Relaxed structures from a DFT study of the aqueous cleavage of the Si-Si bond of SiH-Si across the dimer of a nine-atom cage cut from Si(100) and capped with H (a cluster model of silicon) by F⁻; 3 further explicit waters

They can include metastable forms and fragments. Learned potentials proposed many of the starting structures.

The reactants' complex (1 F, 20 H, 3 O and 9 Si atoms, charge -1, singlet), relaxed in B3LYP-D4 in a continuum of water:
33
pbc="F F F"
Si 0.34 1.484 1.027
Si 1.269 0.167 -0.688
Si -0.021 -1.758 -1.064
Si -2.055 -0.801 -1.753
Si -3.062 -0.096 0.254
Si -1.937 1.929 0.639
Si -2.184 2.932 -1.47
Si -1.444 1.199 -2.877
Si 0.904 1.264 -2.733
F 2.161 -2.096 2.507
O 3.167 -3.213 0.401
O 3.521 0.067 2.917
O -0.341 -2.075 3.169
H 0.491 0.808 2.343
H 1.085 2.773 1.096
H 2.706 -0.113 -0.418
H -0.204 -2.619 0.133
H 0.603 -2.573 -2.144
H -2.911 -1.708 -2.566
H -4.524 0.146 0.099
H -2.864 -1.094 1.34
H -2.508 2.732 1.756
H -3.615 3.268 -1.71
H -1.378 4.172 -1.637
H -1.965 1.29 -4.268
H 1.424 2.659 -2.766
H 1.543 0.502 -3.843
H 3.4 -2.486 -0.193
H 2.769 -2.768 1.203
H 2.891 0.729 3.235
H 2.972 -0.755 2.766
H -0.848 -1.889 2.366
H 0.615 -2.076 2.879

The products' complex (1 F, 20 H, 3 O and 9 Si atoms, charge -1, singlet), relaxed in B3LYP-D4 in a continuum of water:
33
pbc="F F F"
Si -1.114 -2.305 0.95
Si 1.188 -2.062 0.57
Si 1.981 0.073 1.156
Si 0.344 1.764 1.081
Si -1.762 1.47 0.066
Si -2.339 -0.775 -0.339
Si -1.857 -1.176 -2.599
Si 0.428 -0.764 -2.933
Si 1.616 -2.377 -1.715
F -0.435 0.746 2.504
O -2.806 0.436 3.673
O 1.083 2.777 -0.202
O 3.553 3.692 0.425
H -1.518 -3.684 0.545
H -1.429 -2.171 2.398
H 1.916 -3.123 1.33
H 3.162 0.346 0.279
H 2.52 -0.034 2.546
H 0.48 2.872 2.064
H -1.901 2.19 -1.237
H -2.818 2.037 0.96
H -3.798 -1.001 -0.111
H -2.687 -0.29 -3.464
H -2.143 -2.585 -2.992
H 0.791 -0.784 -4.378
H 1.176 -3.725 -2.172
H 3.08 -2.269 -1.977
H -1.936 0.566 3.226
H -3.427 0.964 3.151
H 2.655 3.344 0.179
H 1.126 2.354 -1.074
H 4.109 2.902 0.49
H 0.76 0.588 -2.401

An intermediate (1 F, 20 H, 3 O and 9 Si atoms, charge -1, singlet), relaxed in B3LYP-D4 in a continuum of water:
33
pbc="F F F"
Si -1.555 3.046 -1.218
Si -0.571 3.434 0.876
Si -1.612 2.053 2.465
Si -1.167 -0.311 1.857
Si -2.845 -0.291 0.208
Si -1.736 0.734 -1.602
Si 0.422 -0.178 -1.463
Si 0.923 0.133 0.818
Si 1.534 2.4 0.929
F -0.834 -2.154 1.495
O 3.465 -2.384 -2.701
O 2.821 -3.297 -0.174
O 0.159 -3.947 -0.151
H -2.912 3.665 -1.257
H -0.766 3.676 -2.317
H -0.5 4.903 1.142
H -3.046 2.47 2.627
H -0.976 2.435 3.774
H -1.351 -0.744 3.274
H -4.047 0.506 0.588
H -3.341 -1.631 -0.229
H -2.396 0.486 -2.918
H 0.392 -1.614 -1.853
H 1.388 0.511 -2.365
H 2.026 -0.774 1.258
H 2.458 2.781 -0.176
H 2.222 2.733 2.211
H 4.272 -2.857 -2.95
H 3.245 -2.723 -1.8
H 2.88 -2.528 0.415
H 1.86 -3.539 -0.165
H -0.241 -3.257 0.437
H -0.171 -3.735 -1.037

An intermediate (1 F, 20 H, 3 O and 9 Si atoms, charge -1, singlet), relaxed in B3LYP-D4 in a continuum of water:
33
pbc="F F F"
Si -2.071 2.266 -1.904
Si -0.298 2.887 -0.5
Si -0.662 1.953 1.621
Si -1.268 -0.325 1.631
Si -2.544 -1.074 -0.204
Si -2.003 -0.054 -2.244
Si 0.154 -0.738 -2.863
Si 1.614 -0.327 -1.064
Si 1.716 2.009 -1.319
F -2.274 -0.491 2.944
O 0.995 -3.456 0.44
O 2.67 -0.487 2.206
O 1.974 -3.019 3.054
H -3.384 2.676 -1.324
H -1.934 2.97 -3.212
H -0.292 4.374 -0.339
H -1.785 2.662 2.305
H 0.546 2.123 2.481
H -0.135 -1.219 1.946
H -3.961 -0.768 0.153
H -2.429 -2.558 -0.299
H -3.058 -0.439 -3.231
H 0.04 -2.199 -3.174
H 0.458 -0.09 -4.181
H 2.916 -0.683 -1.764
H 1.926 2.575 -2.691
H 2.798 2.619 -0.482
H 1.304 -3.38 1.371
H 1.059 -2.536 0.108
H 2.232 -0.476 1.32
H 2.25 0.242 2.689
H 2.212 -2.082 2.847
H 1.235 -2.955 3.678

An intermediate (1 F, 20 H, 3 O and 9 Si atoms, charge -1, singlet), relaxed in B3LYP-D4 in a continuum of water:
33
pbc="F F F"
Si 1.35 0.509 2.961
Si 2.172 0.069 0.809
Si 1.289 1.672 -0.667
Si -0.872 2.397 -0.082
Si -2.151 1.422 1.638
Si -0.93 -0.032 3.032
Si -1.228 -2.218 2.226
Si -0.82 -2.179 -0.093
Si 1.524 -2.063 0.068
F -0.33 3.714 0.881
O 0.84 -1.495 -3.826
O -0.84 0.693 -3.96
O -1.687 0.756 -1.374
H 2.084 -0.32 3.962
H 1.585 1.935 3.333
H 3.66 0.226 0.819
H 1.348 1.141 -2.056
H 2.177 2.873 -0.634
H -1.599 3.196 -1.098
H -3.345 0.701 1.115
H -2.666 2.55 2.471
H -1.421 0.141 4.435
H -2.653 -2.565 2.537
H -0.425 -3.136 3.103
H -0.953 -3.666 -0.39
H 2.165 -2.178 -1.29
H 2.267 -3.073 0.893
H 1.219 -1.657 -2.945
H 1.611 -1.431 -4.411
H -0.3 1.475 -4.15
H -0.197 -0.057 -3.931
H -1.378 0.774 -2.318
H -1.497 -0.175 -1.058

A reactant or product on its own (1 F, 15 H and 9 Si atoms, singlet), relaxed in B3LYP-D4 in a continuum of water:
25
pbc="F F F"
F -2.377 1.914 2.988
Si -1.384 1.053 1.993
Si -2.724 -0.044 0.4
Si -1.451 -0.961 -1.35
Si -0.055 -2.708 -0.635
Si 1.555 -1.955 0.899
Si 2.77 -0.15 0.016
Si 1.359 1.573 -0.727
Si 0.139 2.558 1.022
Si -0.142 0.728 -2.321
H -0.693 0.081 2.876
H -3.546 -1.092 1.065
H -3.645 0.975 -0.176
H -2.408 -1.496 -2.361
H 0.644 -3.261 -1.828
H -0.869 -3.799 -0.032
H 0.869 -1.515 2.142
H 2.482 -3.066 1.252
H 3.72 0.376 1.036
H 3.565 -0.634 -1.146
H 2.195 2.644 -1.345
H 1.05 3.098 2.069
H -0.654 3.689 0.465
H -1.016 1.823 -2.825
H 0.616 0.169 -3.475
